Relaxed structures from a DFT study of these cases:
- bis(tert-butylimido)bis(dimethylamido)molybdenum adsorbed on a full inhibitor layer of acetylacetone (enol) (bound by Hacac → C5H7O2* + ½ H2; 2.7 per nm²) on bare W(110)
- the reaction [C5H7O2]* + Mo(NtBu)2(NMe2)2 → NMe2* + [C5H7O2]Mo(NtBu)2(NMe2)* (Mo(NtBu)2(NMe2)2 = bis(tert-butylimido)bis(dimethylamido)molybdenum) at a full inhibitor layer of acetylacetone (enol) (bound by Hacac → C5H7O2* + ½ H2; 2.7 per nm²) on bare W(110)
- the reaction Mo(NtBu)2(NMe2)2 → Mo(NtBu)2(NMe2)* + NMe2* (Mo(NtBu)2(NMe2)2 = bis(tert-butylimido)bis(dimethylamido)molybdenum) at a full inhibitor layer of acetylacetone (enol) (bound by Hacac → C5H7O2* + ½ H2; 2.7 per nm²) on bare W(110)
- the reaction Mo(NtBu)2(NMe2)2 → Mo(NtBu)(NMe2)2* + NtBu* (Mo(NtBu)2(NMe2)2 = bis(tert-butylimido)bis(dimethylamido)molybdenum) at a full inhibitor layer of acetylacetone (enol) (bound by Hacac → C5H7O2* + ½ H2; 2.7 per nm²) on bare W(110)
- bis(tert-butylimido)bis(dimethylamido)molybdenum adsorbed on a full inhibitor layer of acetylacetone (enol) (bound by Hacac → C5H7O2* + ½ H2; 2.7 per nm²), less one molecule per cell, on bare W(110)
- the reaction Mo(NtBu)2(NMe2)2 → Mo(NtBu)2(NMe2)* + NMe2* (Mo(NtBu)2(NMe2)2 = bis(tert-butylimido)bis(dimethylamido)molybdenum) at a full inhibitor layer of acetylacetone (enol) (bound by Hacac → C5H7O2* + ½ H2; 2.7 per nm²), less one molecule per cell, on bare W(110)
- the reaction Mo(NtBu)2(NMe2)2 → Mo(NtBu)(NMe2)2* + NtBu* (Mo(NtBu)2(NMe2)2 = bis(tert-butylimido)bis(dimethylamido)molybdenum) at a full inhibitor layer of acetylacetone (enol) (bound by Hacac → C5H7O2* + ½ H2; 2.7 per nm²), less one molecule per cell, on bare W(110)
- the reaction [C5H7O2]* + Mo(NtBu)2(NMe2)2 → NMe2* + [C5H7O2]Mo(NtBu)2(NMe2)* (Mo(NtBu)2(NMe2)2 = bis(tert-butylimido)bis(dimethylamido)molybdenum) at a full inhibitor layer of acetylacetone (enol) (bound by Hacac → C5H7O2* + ½ H2; 2.7 per nm²), less one molecule per cell, on bare W(110)

They can include metastable forms and reference structures, such as a clean host or a free molecule. Learned potentials proposed many of the starting structures, and made any amorphous part.

A slab (C27H51MoN4O6W84), relaxed in r2SCAN+rVV10 with the first 42 atoms held:
173
Lattice="12.9382 0 0 -5.9863 11.47 0 0 0 30" pbc="T T F"
W 3.862 0.273 6
W 11.586 0.819 6
W 6.373 1.365 6
W 1.159 1.912 6
W 8.883 2.458 6
W 3.669 3.004 6
W -1.545 3.55 6
W 6.179 4.096 6
W 0.965 4.643 6
W 8.69 5.189 6
W 3.476 5.735 6
W -1.738 6.281 6
W 5.986 6.827 6
W 0.772 7.374 6
W 8.497 7.92 6
W 3.283 8.466 6
W -1.931 9.012 6
W 5.793 9.558 6
W 0.579 10.104 6
W -4.635 10.651 6
W 3.09 11.197 6
W 0 0 8.235
W 7.724 0.546 8.235
W 2.51 1.092 8.235
W 10.235 1.639 8.235
W 5.021 2.185 8.235
W -0.193 2.731 8.235
W 7.531 3.277 8.235
W 2.317 3.823 8.235
W 10.042 4.37 8.235
W 4.828 4.916 8.235
W -0.386 5.462 8.235
W 7.338 6.008 8.235
W 2.124 6.554 8.235
W -3.09 7.101 8.235
W 4.635 7.647 8.235
W -0.579 8.193 8.235
W 7.145 8.739 8.235
W 1.931 9.285 8.235
W -3.283 9.832 8.235
W 4.441 10.378 8.235
W -0.772 10.924 8.235
W 11.589 0.828 10.446
W 3.646 3.004 10.433
W 8.661 5.192 10.45
W 5.79 9.571 10.441
W 3.849 0.27 10.473
W 6.362 1.34 10.509
W 1.143 1.879 10.494
W 8.849 2.464 10.476
W -1.543 3.538 10.507
W 6.163 4.085 10.475
W 0.965 4.641 10.468
W 3.479 5.723 10.456
W -1.752 6.263 10.466
W 5.992 6.828 10.461
W 0.779 7.37 10.464
W 8.515 7.927 10.512
W 3.274 8.454 10.463
W -1.905 9.013 10.481
W 0.596 10.117 10.484
W -4.636 10.627 10.525
W 3.087 11.193 10.46
W 2.54 1.098 12.61
W 2.357 3.837 12.586
W 4.831 4.929 12.614
W -0.35 5.467 12.649
W 7.31 5.947 12.622
W 4.667 7.621 12.587
W -0.565 8.149 12.558
W 4.418 10.316 12.551
W 7.788 0.49 12.705
W 10.204 1.61 12.655
W 4.984 2.156 12.665
W -0.122 2.794 12.713
W 7.534 3.255 12.68
W 9.97 4.386 12.67
W 2.1 6.513 12.687
W -3.126 7.096 12.682
W 7.042 8.722 12.709
W 1.979 9.235 12.706
W -3.15 9.82 12.71
W -0.707 10.901 12.827
W 6.889 11.395 12.821
O 11.96 1.517 14.106
O -3.626 11.243 14.202
O 7.441 1.898 14.304
O -0.59 4.211 14.311
O -3.56 8.483 14.302
N 2.062 7.838 14.421
C 6.086 2.15 14.648
C 5.214 0.975 14.704
C 10.675 1.683 14.717
C 10.229 3.062 14.731
C -1.965 4.312 14.675
C 8.004 8.531 14.68
C -4.945 11.201 14.73
H -0.056 7.77 14.76
H 4.18 7.974 14.784
C 7.409 9.861 14.814
C -0.349 11.044 15.048
H 4.246 1.22 15.145
H 9.28 3.148 15.255
C 0.901 7.659 15.301
C 3.22 7.893 15.328
H 7.916 6.504 15.389
H 6.512 9.836 15.427
H 6.546 4.059 15.527
H -2.383 10.412 15.522
H 4.568 11.171 15.493
H -1.818 6.271 15.562
H 1.179 1.66 15.666
H 0.884 6.655 15.745
C 7.668 7.514 15.738
O 0.924 10.915 15.673
C 10.319 0.728 15.793
C 5.988 3.148 15.768
C -2.147 5.263 15.829
C 0.957 0.624 15.937
H 4.946 3.425 15.936
H 3.266 6.985 15.945
C -1.384 10.36 15.93
H 9.242 0.771 15.957
H 6.602 7.538 15.967
H 3.167 8.778 15.976
H 9.739 5.314 16.112
H 0.908 8.412 16.092
H -1.133 9.313 16.089
H -0.035 0.591 16.384
H 1.684 0.293 16.689
H 10.826 0.956 16.737
H 6.393 2.701 16.682
H -1.568 4.918 16.696
H 8.238 7.711 16.657
H -1.416 10.876 16.904
H 5.469 10.382 17.478
Mo 1.114 10.717 17.629
H 4.891 8.746 17.831
N 2.788 10.353 18.032
H 0.128 7.109 18.178
H 1.755 7.803 18.214
H 4.647 2.548 18.336
C 5.125 9.719 18.27
N 6.462 0.61 18.523
H 7.078 3.273 18.529
H -1.832 8.621 18.501
N 0.198 9.191 18.468
H 10.367 0.931 18.734
C 0.763 7.869 18.655
C -1.127 9.262 19.05
H 5.94 9.588 18.986
H -1.51 10.28 19.027
C 3.888 10.295 18.972
C 4.738 2.091 19.322
H 4.026 1.265 19.383
C 10.177 0.216 19.534
C 6.167 1.58 19.547
C 7.158 2.747 19.48
H 8.181 2.387 19.588
H 0.83 7.621 19.724
H 3.363 8.345 19.784
H 9.327 0.573 20.116
H 4.473 2.832 20.079
H -1.108 8.915 20.093
C 3.496 9.369 20.133
H 11.053 0.178 20.186
H 6.95 3.456 20.283
H 2.561 9.706 20.584
C 6.264 0.896 20.917
H 4.28 9.374 20.894
H 5.59 0.039 20.963
H 7.28 0.542 21.094
H 5.994 1.596 21.71

A slab (C27H51MoN4O6W84), relaxed in r2SCAN+rVV10 with the first 42 atoms held:
173
Lattice="12.9382 0 0 -5.9863 11.47 0 0 0 30" pbc="T T F"
W 3.862 0.273 6
W 11.586 0.819 6
W 6.373 1.365 6
W 1.159 1.912 6
W 8.883 2.458 6
W 3.669 3.004 6
W -1.545 3.55 6
W 6.179 4.096 6
W 0.965 4.643 6
W 8.69 5.189 6
W 3.476 5.735 6
W -1.738 6.281 6
W 5.986 6.827 6
W 0.772 7.374 6
W 8.497 7.92 6
W 3.283 8.466 6
W -1.931 9.012 6
W 5.793 9.558 6
W 0.579 10.104 6
W -4.635 10.651 6
W 3.09 11.197 6
W 0 0 8.235
W 7.724 0.546 8.235
W 2.51 1.092 8.235
W 10.235 1.639 8.235
W 5.021 2.185 8.235
W -0.193 2.731 8.235
W 7.531 3.277 8.235
W 2.317 3.823 8.235
W 10.042 4.37 8.235
W 4.828 4.916 8.235
W -0.386 5.462 8.235
W 7.338 6.008 8.235
W 2.124 6.554 8.235
W -3.09 7.101 8.235
W 4.635 7.647 8.235
W -0.579 8.193 8.235
W 7.145 8.739 8.235
W 1.931 9.285 8.235
W -3.283 9.832 8.235
W 4.441 10.378 8.235
W -0.772 10.924 8.235
W 3.647 3.003 10.432
W 8.663 5.193 10.446
W 5.788 9.573 10.441
W 3.849 0.268 10.475
W 11.586 0.83 10.451
W 6.362 1.338 10.511
W 1.144 1.879 10.494
W 8.851 2.461 10.475
W -1.543 3.537 10.508
W 6.164 4.082 10.476
W 0.965 4.641 10.469
W 3.478 5.724 10.457
W -1.752 6.261 10.465
W 5.993 6.828 10.459
W 0.78 7.372 10.465
W 8.513 7.925 10.509
W 3.274 8.456 10.464
W -1.905 9.012 10.478
W 0.596 10.119 10.487
W -4.638 10.628 10.52
W 3.086 11.195 10.465
W 2.546 1.095 12.615
W 2.357 3.837 12.587
W 4.831 4.928 12.615
W 7.31 5.953 12.617
W 4.664 7.622 12.586
W -0.561 8.153 12.555
W 4.419 10.323 12.554
W 7.778 0.503 12.726
W 10.197 1.611 12.667
W 4.972 2.163 12.666
W -0.112 2.793 12.711
W 7.543 3.268 12.663
W 9.972 4.38 12.67
W -0.343 5.474 12.651
W 2.1 6.515 12.693
W -3.126 7.091 12.68
W 7.038 8.726 12.709
W 1.981 9.237 12.707
W -3.164 9.813 12.683
W -0.698 10.895 12.836
W 6.899 11.396 12.818
O 11.99 1.515 14.108
O -3.583 11.229 14.206
O 7.345 1.938 14.29
O -0.59 4.207 14.301
O -3.572 8.471 14.288
N 2.123 7.838 14.431
C 5.137 0.974 14.716
C 10.709 1.669 14.724
C 5.982 2.169 14.656
C 10.24 3.043 14.726
C -1.965 4.305 14.669
H 4.261 8.014 14.719
C 7.996 8.531 14.674
C -4.905 11.202 14.719
C 7.419 9.874 14.799
H 0.033 7.764 14.853
C -0.336 11.085 15.059
H 4.16 1.181 15.155
H 9.289 3.118 15.246
C 3.318 7.883 15.287
H -2.205 9.935 15.265
H 7.9 6.514 15.407
C 1.001 7.683 15.368
H 6.531 9.866 15.425
H 6.403 4.086 15.528
H -1.796 6.266 15.53
H 4.665 11.162 15.513
H 1.242 1.653 15.671
C 7.662 7.529 15.746
C 10.387 0.713 15.811
C 5.872 3.161 15.778
C -2.142 5.268 15.811
C -1.342 10.247 15.834
O 0.893 11.107 15.757
C 1.003 0.618 15.932
H 1.019 6.699 15.856
H 3.409 6.958 15.871
H 9.313 0.749 15.989
H 4.823 3.409 15.955
H 6.598 7.561 15.983
H 3.27 8.746 15.963
H 9.745 5.338 16.088
H 1.049 8.47 16.128
H -0.854 9.351 16.214
H 0.013 0.594 16.38
H 1.728 0.266 16.677
H 6.298 2.736 16.695
H -1.572 4.929 16.687
H 8.24 7.732 16.658
H -1.698 10.824 16.695
H 10.893 0.962 16.754
H 8.294 3.711 17.387
H 9.892 3.001 17.654
Mo 1.262 11.125 17.677
H 4.507 9.095 17.939
H 4.253 10.842 18.112
N 8.042 1.143 18.169
C 8.995 3.371 18.152
H 2.584 7.585 18.242
N 2.504 9.688 18.204
H -2.525 9.569 18.367
H 3.486 0.641 18.477
H 0.98 8.275 18.531
C 3.919 9.868 18.457
N -0.163 10.813 18.63
C 2.043 8.412 18.72
H 9.272 4.228 18.771
C 8.362 2.271 19.008
H 6.364 3.115 18.952
H -1.472 8.632 19.437
C -2.079 9.537 19.361
C 3.912 0.575 19.48
H 4.142 9.781 19.531
H 10.273 1.422 19.589
C -1.216 10.782 19.612
H 4.513 1.467 19.655
C 7.102 2.805 19.693
H 2.219 8.341 19.804
C 9.366 1.796 20.067
H -2.88 9.481 20.102
H 3.094 0.553 20.203
H 6.658 2.033 20.321
H 7.348 3.666 20.32
H 8.932 0.99 20.663
H 9.638 2.62 20.73
C -0.589 10.702 21.008
H 0.026 9.805 21.093
H 6.03 0.1 21.194
H -1.368 10.666 21.773
